Relaxed crystal structures

LuMn2B2 (I4/mmm), relaxed in PBE:
{"group": "I4/mmm", "cell": {"a": 3.464, "c": 9.39}, "sites": [["Lu", "2a", 0, 0, 0], ["Mn", "4d", 0, 0.5, 0.25], ["B", "4e", 0, 0, 0.3958]]}

ZrMn2Si2 (I4/mmm), relaxed in PBE:
{"group": "I4/mmm", "cell": {"a": 3.745, "c": 10.314}, "sites": [["Zr", "2a", 0, 0, 0], ["Mn", "4d", 0, 0.5, 0.25], ["Si", "4e", 0, 0, 0.3863]]}
